Relaxed surfaces of ScHf2N (C2221)

Miller indices refer to the conventional cell with roughly a = 5.6 Å, b = 9.7 Å, c = 5.2 Å. A slab's termination, or an adsorbate's site, needn't be the most stable one. Unless it was free, the lattice is the bulk crystal's, which may come from another functional.

A (010) slab (12 Hf, 6 N and 6 Sc atoms), relaxed in r2SCAN with the first 8 atoms held:
24
Lattice="5.1919 0 0 0 5.6312 0 0 0 27.7771" pbc="T T F"
Hf 2.671 0.988 12.347
N 3.894 2.816 12.308
Hf 5.117 4.644 12.347
N 1.298 0 13.823
Hf 0.075 1.828 13.784
Hf 2.521 3.803 13.784
Sc 2.596 0.848 15.469
Sc 0 4.783 15.469
Hf 5.059 1.714 7.597
Hf 2.729 3.917 7.597
N 3.894 0 7.717
N 1.298 2.816 8.915
Hf 2.468 0.988 9.027
Hf 0.128 4.644 9.027
Sc 5.184 1.976 10.675
Sc 2.604 3.655 10.675
N 3.894 0 17.053
Hf 5.169 1.822 17.19
Hf 2.618 3.809 17.19
Hf 2.601 0.991 18.575
Hf 5.187 4.64 18.575
N 1.298 2.816 18.792
Sc 0.073 1.718 20.238
Sc 2.523 3.913 20.238

A (010) slab (24 Hf, 12 N and 12 Sc atoms), relaxed in r2SCAN:
48
Lattice="5.1919 0 0 0 11.2624 0 0 0 29.4232" pbc="T T F"
Sc 5.119 1.867 7.546
Sc 2.669 3.765 7.542
N 3.893 2.816 9.029
Hf 2.601 1.001 9.214
Hf 5.184 4.632 9.21
Hf 2.748 6.702 9.22
Hf 5.041 10.197 9.226
N 3.895 8.448 9.433
N 1.229 0.013 10.647
Hf 0.019 1.831 10.593
Hf 2.572 3.804 10.585
N 1.366 5.625 10.639
Hf 0.16 7.451 10.674
Hf 2.439 9.451 10.676
Sc 2.579 0.883 12.309
Sc 0.019 4.752 12.301
Sc 2.633 6.462 12.313
Sc 5.156 10.433 12.321
N 3.911 5.624 13.941
N 3.878 0.006 13.968
Hf 5.126 1.833 14.003
Hf 2.668 3.798 13.999
Hf 5.129 7.449 13.977
Hf 2.65 9.443 13.978
Hf 2.533 0.997 15.446
Hf 0.072 4.649 15.424
Hf 2.53 6.614 15.42
Hf 0.054 10.266 15.445
N 1.315 2.823 15.482
N 1.282 8.441 15.456
Sc 0.037 1.985 17.11
Sc 2.615 3.695 17.122
Sc 5.175 7.564 17.114
Sc 2.56 9.276 17.102
Hf 2.756 0.996 18.75
Hf 5.035 10.258 18.747
N 3.962 2.822 18.784
Hf 5.168 4.642 18.839
Hf 2.615 6.616 18.83
N 3.825 8.433 18.776
N 1.299 11.261 19.991
Hf 0.152 1.744 20.203
Hf 2.588 3.815 20.214
Hf 0.005 7.445 20.21
Hf 2.445 9.512 20.198
N 1.297 5.631 20.394
Sc 0.073 4.682 21.881
Sc 2.523 6.58 21.877

A (131) slab (20 Hf, 10 N and 10 Sc atoms), relaxed in r2SCAN with the first 16 atoms held:
40
Lattice="7.6156 0 0 -1.4576 7.5194 0 0 0 26.2561" pbc="T T F"
Hf -0.617 4.466 10.867
Sc 1.488 7.139 10.905
Hf 4.948 2.064 11.064
N -0.434 2.288 11.115
Hf 7.315 0.1 11.304
Sc 1.803 2.461 11.392
Hf 4.011 5.05 11.36
N 3.414 1.242 12.409
Hf 3.459 7.365 13.321
Sc 7.022 2.518 13.359
Hf 1.409 4.962 13.519
N 3.642 5.187 13.57
Hf 1.929 0.43 13.814
Hf 3.775 2.999 13.758
Sc 5.88 5.36 13.847
N -0.126 4.14 14.864
N 1.557 2.835 8.267
Hf 3.077 1.575 8.504
Sc 5.046 4.289 8.54
N 1.613 6.949 8.529
Hf -0.565 6.72 8.712
Hf -0.223 2.125 8.935
Hf 1.787 4.789 8.906
Sc 3.893 7.054 8.908
N 5.497 5.872 9.94
Hf 1.359 2.76 15.839
Sc 3.494 5.413 15.787
Hf 6.953 0.333 15.938
N 1.544 0.571 16.032
Sc 3.777 0.775 16.298
Hf 5.994 3.344 16.254
Hf 0.262 5.872 16.256
N 3.938 7.047 17.258
Sc 1.412 0.701 18.225
Hf 3.523 3.348 18.197
Hf 5.413 5.642 18.171
Hf 5.823 1.265 18.543
N 5.673 3.442 18.603
Hf 2.508 6.191 18.561
Sc 0.224 3.711 18.731

A (201) slab (20 Hf, 10 N and 10 Sc atoms), relaxed in r2SCAN with the first 16 atoms held:
40
Lattice="7.6156 0 0 -1.5453 7.4572 0 0 0 26.4228" pbc="T T F"
N -0.347 4.359 11.498
Hf 1.139 3.099 12.521
Hf 3.368 5.63 12.45
Sc 6.885 0.594 12.608
N 1.507 0.895 12.735
Hf 3.74 0.981 12.949
Sc 0.121 6.1 12.862
Hf 5.766 3.678 13.02
N 3.73 7.24 13.973
Hf 1.374 1.055 14.925
Hf 5.215 5.981 14.996
Sc 3.346 3.476 15.083
N 5.584 3.777 15.21
Sc 5.743 1.524 15.337
Hf 0.201 3.863 15.424
Hf 2.227 6.56 15.495
Sc 4.782 2.261 7.695
N 6.999 2.636 7.715
Hf -0.934 4.722 7.666
Hf 1.144 7.284 7.734
Sc 7.225 0.408 7.995
Hf 1.587 2.68 8.057
Hf 3.619 5.342 8.155
N 3.183 1.496 9.004
Hf 4.67 0.211 10.047
Hf 6.879 2.754 10.027
Sc 1.243 5.156 10.096
N 3.516 5.457 10.261
Sc 3.662 3.192 10.39
Hf 5.74 5.562 10.433
Hf 1.68 0.795 10.534
N 1.765 2.685 16.45
Hf 3.205 1.363 17.422
Hf 5.438 3.73 17.361
Sc -0.1 6.36 17.586
Sc 2.293 4.437 17.739
Hf 0.311 2.005 17.827
N 2.102 6.651 17.84
Hf 4.188 7.071 17.8
N 5.591 5.669 17.867

A (130) slab (16 Hf, 8 N and 8 Sc atoms), relaxed in r2SCAN:
32
Lattice="5.1919 0 0 0 9.7192 0 0 0 26.2179" pbc="T T F"
Hf 5.177 0.352 8.397
Sc 5.137 6.425 8.486
Hf 0.048 3.273 8.599
N 0.539 8.287 8.965
Sc 2.626 8.151 9.379
Hf 2.557 1.734 9.475
Hf 2.7 4.907 9.581
N 1.343 3.318 10.326
N 3.951 6.548 10.312
Hf 0.127 4.957 11.177
Hf 0.116 8.132 11.168
Sc 0.011 1.78 11.281
Hf 2.632 6.679 12.12
Sc 2.644 3.248 12.204
Hf 2.748 0.103 12.277
N 1.376 8.24 13.059
N 3.972 1.686 13.159
Hf 0.152 0.103 13.941
Sc 0.049 6.678 14.014
Hf 0.037 3.246 14.098
Sc 2.607 8.146 14.937
Hf 2.723 4.969 15.041
Hf 2.712 1.793 15.05
N 1.355 3.378 15.906
N 3.939 6.607 15.892
Hf 0.104 5.019 16.637
Hf 5.153 8.192 16.742
Sc 0.03 1.775 16.839
N 3.135 1.638 17.253
Hf 2.644 6.652 17.619
Sc 2.541 3.501 17.732
Hf 2.581 9.574 17.821
